Relaxed structures from a DFT study of interstitial Ti at the 90° Shockley partial in Si (Fd-3m)

They can include metastable forms and reference structures, such as a clean host or a free molecule. Learned potentials proposed many of the starting structures, and made any amorphous part.

The defect in the dipole's cell (Si576Ti, net moment 2 μB), relaxed in r2SCAN:
577
Lattice="18.8602 -18.9094 0.0129 21.0645 18.9094 -0.0214 0 0 15.3992" pbc="T T T"
Si 19.645 -16.15 0.02
Si 21.832 -15.347 0.02
Si 15.076 -12.992 0.018
Si 21.74 -12.99 0.015
Si 17.297 -12.2 0.018
Si 23.925 -12.161 0.013
Si 10.55 -9.858 0.021
Si 17.262 -9.836 0.014
Si 23.898 -9.819 0.009
Si 19.487 -9.052 0.012
Si 19.516 -6.692 0.012
Si 26.124 -6.698 0.001
Si 8.259 -5.878 0.012
Si 15.07 -5.895 0.005
Si 21.742 -5.902 0.009
Si 28.337 -5.933 0.024
Si 28.378 -3.587 0.032
Si 15.169 -3.53 0.005
Si 21.846 -3.545 0.009
Si 3.68 -2.757 0.02
Si 17.44 -2.756 0.005
Si 24.079 -2.754 0.002
Si 17.741 -0.408 0.013
Si 1.082 0.396 0.03
Si 19.977 0.397 -0.005
Si 20.264 2.746 0.006
Si 7.343 2.791 0.002
Si 13.749 2.893 0.017
Si 22.511 3.544 0.006
Si 15.959 3.603 0.007
Si 36.244 3.554 0.005
Si 29.36 5.832 0.025
Si 16.019 5.938 0.01
Si 22.622 5.902 0.003
Si 18.23 6.708 0.003
Si 24.864 6.68 0.006
Si 31.597 6.652 0.006
Si 24.894 9.046 0.003
Si 11.644 9.061 -0.009
Si 18.25 9.055 0.005
Si 13.85 9.823 0.026
Si 20.458 9.848 -0.002
Si 27.129 9.828 0.012
Si 20.422 12.203 -0.004
Si 27.105 12.205 -0.001
Si 16.021 12.936 -0.009
Si 22.631 12.994 -0.005
Si 22.537 15.353 -0.007
Si 18.106 16.127 -0.009
Si 3.349 -0.398 0.081
Si 7.632 0.429 0.072
Si 34.049 2.677 0.075
Si 29.315 3.439 0.054
Si 13.826 12.155 0.059
Si 30.593 -2.86 0.16
Si 13.353 0.611 0.263
Si 31.132 -0.617 0.67
Si 11.14 0.616 1.254
Si 33.335 -0.615 1.668
Si 11.722 -3.423 1.806
Si 10.582 2.867 1.76
Si 16.331 -16.148 1.947
Si 18.531 -15.343 1.946
Si 18.426 -12.987 1.94
Si 25.026 -12.959 1.923
Si 13.897 -12.25 1.938
Si 20.633 -12.196 1.938
Si 13.894 -9.859 1.931
Si 20.597 -9.841 1.934
Si 27.187 -9.82 1.908
Si 16.133 -9.06 1.94
Si 29.405 -9.097 1.927
Si 9.429 -9.036 1.945
Si 22.805 -9.041 1.935
Si 29.397 -6.777 1.934
Si 16.166 -6.685 1.941
Si 22.83 -6.691 1.933
Si 9.436 -6.633 1.931
Si 18.412 -5.906 1.938
Si 25.045 -5.909 1.927
Si 11.687 -5.822 1.869
Si 25.133 -3.558 1.928
Si 4.835 -3.534 1.948
Si 18.516 -3.544 1.94
Si 33.745 -2.904 1.932
Si 20.765 -2.751 1.931
Si 14.058 -2.701 1.909
Si 21.045 -0.401 1.913
Si 27.602 -0.43 1.886
Si 23.313 0.391 1.865
Si 37.712 0.4 1.919
Si 23.619 2.739 1.92
Si 4.079 2.761 1.934
Si 16.972 2.753 1.937
Si 32.717 3.392 1.944
Si 19.198 3.545 1.933
Si 25.908 3.493 1.918
Si 6.23 3.608 1.905
Si 12.717 3.729 1.922
Si 32.721 5.806 1.92
Si 19.302 5.9 1.929
Si 25.987 5.869 1.921
Si 12.738 6.036 1.931
Si 14.953 6.737 1.935
Si 21.526 6.696 1.927
Si 8.344 6.768 1.863
Si 28.266 9.031 1.937
Si 14.955 9.064 1.947
Si 21.558 9.056 1.926
Si 17.155 9.845 1.93
Si 23.782 9.846 1.925
Si 17.118 12.187 1.929
Si 23.757 12.211 1.923
Si 19.31 12.985 1.924
Si 25.98 13.008 1.925
Si 19.212 15.336 1.917
Si 21.397 16.142 1.917
Si 21.084 18.501 1.928
Si 31.591 -6.015 2.022
Si 27.349 -2.787 1.959
Si 7.058 -2.704 1.957
Si 14.534 -0.374 2.009
Si 4.48 0.414 2.001
Si 16.751 0.4 1.961
Si 30.374 2.642 2.031
Si 28.246 6.633 1.96
Si 31.57 -3.691 2.093
Si 6.793 -0.338 2.107
Si 29.799 0.336 2.323
Si 11.238 -0.341 3.462
Si 34.249 0.333 3.681
Si 9.472 3.683 3.695
Si 26.089 -9.069 3.84
Si 12.776 -9.028 3.846
Si 12.794 -6.629 3.824
Si 24.068 -2.759 3.849
Si 10.661 -2.647 3.753
Si 24.289 -0.406 3.825
Si 36.564 -0.419 3.787
Si 1.105 0.404 3.848
Si 26.505 0.37 3.778
Si 33.986 2.701 3.829
Si 13.69 2.782 3.828
Si 22.523 3.54 3.845
Si 36.209 3.534 3.836
Si 22.631 5.903 3.848
Si 9.452 6.008 3.764
Si 24.877 6.685 3.844
Si 24.912 9.06 3.845
Si 20.414 12.192 3.848
Si 27.148 12.254 3.846
Si 22.621 12.984 3.846
Si 22.52 15.341 3.841
Si 18.106 16.143 3.84
Si 19.653 -16.146 3.869
Si 21.838 -15.341 3.87
Si 15.065 -13.009 3.858
Si 21.737 -12.991 3.863
Si 17.289 -12.212 3.861
Si 23.929 -12.193 3.858
Si 10.548 -9.866 3.862
Si 23.89 -9.85 3.856
Si 17.262 -9.847 3.859
Si 19.487 -9.06 3.858
Si 19.518 -6.7 3.857
Si 26.089 -6.742 3.851
Si 28.305 -6.04 3.855
Si 15.054 -5.869 3.864
Si 21.741 -5.905 3.856
Si 8.322 -5.8 3.864
Si 28.324 -3.733 3.865
Si 21.843 -3.55 3.852
Si 34.815 -3.616 3.883
Si 15.128 -3.493 3.87
Si 8.312 -3.385 3.854
Si 3.656 -2.767 3.864
Si 17.42 -2.743 3.867
Si 3.337 -0.406 3.871
Si 17.726 -0.395 3.922
Si 13.435 0.424 3.901
Si 19.996 0.395 3.873
Si 20.275 2.746 3.855
Si 26.981 2.697 3.876
Si 7.298 2.893 3.857
Si 15.907 3.552 3.857
Si 29.356 5.823 3.911
Si 15.997 5.904 3.859
Si 31.604 6.64 3.851
Si 18.212 6.686 3.852
Si 11.645 6.772 3.852
Si 18.239 9.036 3.851
Si 11.638 9.092 3.859
Si 13.857 9.814 3.879
Si 20.447 9.836 3.852
Si 27.15 9.862 3.854
Si 13.839 12.137 3.912
Si 16.018 12.952 3.864
Si 30.459 -2.872 4.027
Si 29.315 3.425 3.977
Si 7.706 0.603 4.124
Si 29.9 -0.621 4.531
Si 9.91 0.607 5.124
Si 27.687 -0.615 5.524
Si 10.449 2.851 5.628
Si 11.713 -3.432 5.739
Si 33.402 -0.437 5.713
Si 37.697 0.394 5.705
Si 8.359 6.748 5.715
Si 21.103 18.509 5.743
Si 16.307 -16.156 5.781
Si 18.514 -15.354 5.791
Si 18.416 -12.996 5.789
Si 25.025 -12.944 5.796
Si 13.94 -12.202 5.782
Si 20.624 -12.206 5.788
Si 20.587 -9.851 5.786
Si 13.915 -9.828 5.769
Si 27.194 -9.829 5.76
Si 22.795 -9.059 5.78
Si 29.399 -9.066 5.795
Si 9.428 -9.041 5.786
Si 16.15 -9.046 5.781
Si 16.18 -6.68 5.778
Si 22.813 -6.713 5.782
Si 29.393 -6.744 5.803
Si 9.435 -6.641 5.784
Si 31.598 -6.003 5.845
Si 18.423 -5.905 5.781
Si 25.023 -5.943 5.776
Si 11.682 -5.829 5.763
Si 4.82 -3.55 5.78
Si 25.081 -3.608 5.779
Si 18.529 -3.548 5.78
Si 27.291 -2.898 5.769
Si 20.777 -2.752 5.78
Si 33.698 -2.799 5.785
Si 7.028 -2.707 5.77
Si 14.02 -2.695 5.818
Si 21.063 -0.404 5.791
Si 4.32 0.408 5.822
Si 16.593 0.406 5.846
Si 23.3 0.402 5.773
Si 16.959 2.748 5.785
Si 4.083 2.772 5.783
Si 23.6 2.751 5.78
Si 19.193 3.538 5.776
Si 25.87 3.528 5.778
Si 32.843 3.514 5.774
Si 6.239 3.63 5.801
Si 12.663 3.582 5.755
Si 12.706 5.928 5.763
Si 19.299 5.896 5.777
Si 25.974 5.893 5.778
Si 32.784 5.887 5.77
Si 14.919 6.693 5.785
Si 21.526 6.688 5.773
Si 28.229 6.667 5.804
Si 14.938 9.033 5.8
Si 21.557 9.048 5.773
Si 28.26 9.052 5.785
Si 17.146 9.813 5.777
Si 23.782 9.835 5.771
Si 17.121 12.155 5.774
Si 23.752 12.199 5.768
Si 19.306 12.985 5.771
Si 25.972 12.995 5.769
Si 19.216 15.342 5.766
Si 21.403 16.145 5.767
Si 31.571 -3.68 5.901
Si 6.529 -0.372 5.884
Si 14.27 -0.334 5.947
Si 30.624 2.676 5.885
Si 31.218 0.369 6.178
Si 9.817 -0.371 7.31
Si 26.768 0.328 7.54
Si 10.411 -2.679 7.596
Si 24.447 -0.414 7.641
Si 34.516 0.349 7.601
Si 9.468 3.676 7.588
Si 9.444 5.998 7.641
Si 19.644 -16.15 7.718
Si 21.832 -15.347 7.719
Si 15.077 -12.987 7.712
Si 21.74 -12.99 7.713
Si 17.298 -12.197 7.716
Si 23.925 -12.161 7.712
Si 10.552 -9.856 7.71
Si 17.264 -9.833 7.712
Si 23.897 -9.82 7.708
Si 19.488 -9.05 7.711
Si 12.787 -9.046 7.695
Si 26.105 -9.039 7.686
Si 12.816 -6.663 7.674
Si 19.517 -6.691 7.712
Si 26.122 -6.699 7.701
Si 8.26 -5.878 7.707
Si 15.071 -5.894 7.705
Si 21.743 -5.902 7.708
Si 28.335 -5.934 7.723
Si 28.375 -3.589 7.732
Si 34.805 -3.635 7.685
Si 8.187 -3.505 7.697
Si 15.169 -3.529 7.705
Si 21.846 -3.544 7.709
Si 3.681 -2.757 7.72
Si 17.441 -2.756 7.705
Si 24.079 -2.755 7.702
Si 17.742 -0.408 7.713
Si 36.729 -0.417 7.664
Si 1.083 0.396 7.73
Si 19.978 0.398 7.695
Si 20.263 2.746 7.706
Si 27.018 2.688 7.661
Si 34.054 2.689 7.658
Si 7.343 2.791 7.701
Si 13.749 2.893 7.717
Si 29.319 3.438 7.737
Si 22.51 3.544 7.703
Si 15.959 3.603 7.707
Si 36.248 3.559 7.703
Si 29.363 5.831 7.714
Si 16.019 5.938 7.71
Si 22.621 5.902 7.703
Si 11.649 6.739 7.683
Si 18.23 6.708 7.703
Si 24.863 6.681 7.703
Si 31.601 6.654 7.688
Si 24.894 9.047 7.701
Si 11.643 9.062 7.691
Si 18.25 9.054 7.705
Si 13.85 9.823 7.725
Si 20.458 9.848 7.699
Si 27.128 9.833 7.709
Si 20.423 12.203 7.696
Si 27.105 12.208 7.699
Si 16.019 12.939 7.689
Si 22.631 12.995 7.695
Si 22.537 15.353 7.693
Si 18.104 16.128 7.69
Si 3.349 -0.398 7.781
Si 7.632 0.429 7.772
Si 13.825 12.156 7.758
Si 30.588 -2.855 7.86
Si 13.354 0.611 7.963
Si 31.116 -0.607 8.365
Si 11.14 0.616 8.954
Si 33.32 -0.609 9.359
Si 11.723 -3.421 9.505
Si 10.582 2.867 9.46
Si 32.768 3.359 9.543
Si 16.332 -16.148 9.642
Si 18.532 -15.343 9.644
Si 18.426 -12.988 9.638
Si 25.026 -12.959 9.623
Si 13.921 -12.234 9.643
Si 20.633 -12.197 9.637
Si 13.904 -9.847 9.626
Si 20.596 -9.842 9.633
Si 27.186 -9.819 9.607
Si 16.14 -9.052 9.639
Si 29.404 -9.096 9.627
Si 9.422 -9.028 9.626
Si 22.804 -9.043 9.635
Si 29.397 -6.776 9.634
Si 16.17 -6.679 9.641
Si 22.828 -6.694 9.633
Si 9.438 -6.625 9.627
Si 18.414 -5.903 9.638
Si 25.043 -5.913 9.626
Si 11.69 -5.819 9.568
Si 25.128 -3.563 9.629
Si 4.835 -3.534 9.648
Si 18.517 -3.542 9.641
Si 33.741 -2.898 9.627
Si 20.765 -2.751 9.631
Si 14.059 -2.7 9.608
Si 21.046 -0.401 9.613
Si 27.593 -0.441 9.586
Si 23.313 0.389 9.563
Si 37.709 0.401 9.615
Si 23.616 2.736 9.616
Si 4.078 2.761 9.634
Si 16.973 2.754 9.637
Si 19.199 3.545 9.634
Si 25.903 3.499 9.598
Si 6.229 3.608 9.605
Si 12.717 3.729 9.622
Si 32.756 5.842 9.589
Si 19.302 5.9 9.629
Si 25.989 5.873 9.618
Si 12.738 6.036 9.631
Si 28.248 6.638 9.64
Si 14.953 6.737 9.635
Si 21.526 6.697 9.628
Si 8.344 6.768 9.562
Si 28.264 9.034 9.633
Si 14.955 9.065 9.646
Si 21.558 9.056 9.626
Si 17.154 9.845 9.629
Si 23.782 9.847 9.625
Si 17.117 12.188 9.627
Si 23.757 12.211 9.623
Si 19.309 12.986 9.623
Si 25.98 13.009 9.625
Si 19.211 15.337 9.615
Si 21.397 16.142 9.616
Si 21.082 18.501 9.626
Si 31.59 -6.014 9.721
Si 27.344 -2.795 9.66
Si 7.059 -2.704 9.656
Si 14.536 -0.373 9.709
Si 4.481 0.414 9.7
Si 16.753 0.401 9.662
Si 30.367 2.606 9.694
Si 31.568 -3.69 9.79
Si 6.794 -0.338 9.807
Si 29.782 0.326 10.041
Si 11.239 -0.341 11.162
Si 34.241 0.326 11.37
Si 9.472 3.683 11.395
Si 26.089 -9.069 11.54
Si 12.796 -9.016 11.546
Si 12.799 -6.619 11.524
Si 24.061 -2.768 11.549
Si 10.662 -2.647 11.453
Si 24.277 -0.417 11.525
Si 36.563 -0.417 11.484
Si 26.492 0.347 11.479
Si 1.104 0.404 11.546
Si 34.017 2.687 11.527
Si 13.691 2.782 11.527
Si 22.526 3.541 11.544
Si 36.222 3.54 11.535
Si 22.634 5.903 11.547
Si 9.452 6.008 11.464
Si 24.879 6.685 11.542
Si 31.618 6.741 11.546
Si 24.912 9.06 11.544
Si 20.414 12.193 11.548
Si 27.148 12.253 11.546
Si 22.621 12.985 11.546
Si 22.52 15.341 11.54
Si 18.106 16.144 11.538
Si 19.652 -16.146 11.569
Si 21.837 -15.341 11.57
Si 15.076 -13.008 11.558
Si 21.736 -12.991 11.562
Si 17.296 -12.211 11.562
Si 23.928 -12.193 11.558
Si 23.889 -9.85 11.556
Si 10.549 -9.797 11.564
Si 17.263 -9.847 11.559
Si 19.487 -9.061 11.559
Si 19.517 -6.702 11.557
Si 26.089 -6.742 11.551
Si 28.304 -6.04 11.556
Si 15.059 -5.864 11.564
Si 21.739 -5.908 11.556
Si 8.323 -5.8 11.563
Si 28.325 -3.732 11.567
Si 21.838 -3.555 11.552
Si 34.815 -3.614 11.577
Si 15.13 -3.49 11.57
Si 8.313 -3.385 11.554
Si 3.656 -2.766 11.564
Si 17.421 -2.741 11.566
Si 3.337 -0.406 11.57
Si 17.728 -0.394 11.622
Si 13.436 0.425 11.6
Si 19.997 0.396 11.572
Si 20.278 2.746 11.555
Si 26.921 2.68 11.571
Si 7.298 2.893 11.556
Si 15.908 3.552 11.557
Ti 31.615 4.226 11.579
Si 29.331 5.83 11.595
Si 15.997 5.904 11.559
Si 18.212 6.687 11.552
Si 11.645 6.772 11.552
Si 18.239 9.037 11.55
Si 11.638 9.092 11.559
Si 13.857 9.815 11.578
Si 20.447 9.837 11.551
Si 27.151 9.861 11.553
Si 13.839 12.137 11.61
Si 16.018 12.953 11.561
Si 30.463 -2.874 11.727
Si 29.229 3.367 11.68
Si 7.706 0.603 11.823
Si 29.902 -0.625 12.242
Si 9.911 0.607 12.823
Si 27.688 -0.611 13.231
Si 10.449 2.851 13.327
Si 11.714 -3.431 13.439
Si 33.419 -0.442 13.412
Si 37.696 0.393 13.404
Si 8.359 6.748 13.414
Si 21.103 18.509 13.442
Si 16.307 -16.157 13.485
Si 18.514 -15.356 13.493
Si 18.417 -12.997 13.491
Si 25.025 -12.944 13.496
Si 13.954 -12.208 13.479
Si 20.625 -12.207 13.489
Si 20.587 -9.851 13.486
Si 13.916 -9.83 13.473
Si 27.194 -9.828 13.46
Si 22.795 -9.059 13.48
Si 29.4 -9.066 13.495
Si 9.421 -9.033 13.505
Si 16.151 -9.047 13.482
Si 16.179 -6.681 13.478
Si 22.813 -6.713 13.482
Si 29.394 -6.744 13.503
Si 9.436 -6.633 13.488
Si 31.6 -6.005 13.545
Si 18.422 -5.907 13.481
Si 25.023 -5.943 13.476
Si 11.684 -5.827 13.464
Si 4.82 -3.551 13.48
Si 25.082 -3.608 13.479
Si 18.528 -3.549 13.479
Si 27.291 -2.895 13.47
Si 20.775 -2.754 13.479
Si 33.705 -2.804 13.486
Si 7.029 -2.707 13.47
Si 14.02 -2.694 13.518
Si 21.062 -0.406 13.491
Si 4.32 0.408 13.522
Si 16.594 0.407 13.545
Si 23.296 0.399 13.473
Si 16.961 2.748 13.484
Si 23.597 2.747 13.48
Si 4.082 2.773 13.483
Si 19.195 3.539 13.476
Si 25.864 3.534 13.492
Si 6.239 3.63 13.5
Si 12.663 3.582 13.454
Si 12.706 5.928 13.462
Si 19.301 5.897 13.476
Si 25.976 5.896 13.477
Si 32.799 5.9 13.502
Si 14.919 6.693 13.484
Si 21.528 6.688 13.472
Si 28.234 6.66 13.511
Si 14.938 9.033 13.499
Si 21.558 9.048 13.473
Si 28.259 9.048 13.483
Si 17.146 9.814 13.476
Si 23.783 9.835 13.471
Si 17.12 12.156 13.472
Si 23.752 12.199 13.467
Si 19.305 12.985 13.47
Si 25.973 12.994 13.469
Si 19.215 15.342 13.464
Si 21.403 16.145 13.466
Si 31.577 -3.682 13.599
Si 6.529 -0.373 13.583
Si 14.272 -0.334 13.646
Si 30.593 2.63 13.617
Si 32.905 3.467 13.566
Si 31.237 0.351 13.883
Si 9.817 -0.372 15.009
Si 26.765 0.332 15.242
Si 10.411 -2.679 15.296
Si 24.445 -0.413 15.341
Si 34.524 0.344 15.307
Si 9.468 3.676 15.287
Si 9.444 5.998 15.341
Si 12.785 -9.05 15.398
Si 26.106 -9.038 15.386
Si 12.816 -6.665 15.375
Si 34.808 -3.639 15.388
Si 8.187 -3.505 15.398
Si 36.736 -0.418 15.365
Si 27.015 2.692 15.372
Si 11.649 6.739 15.382
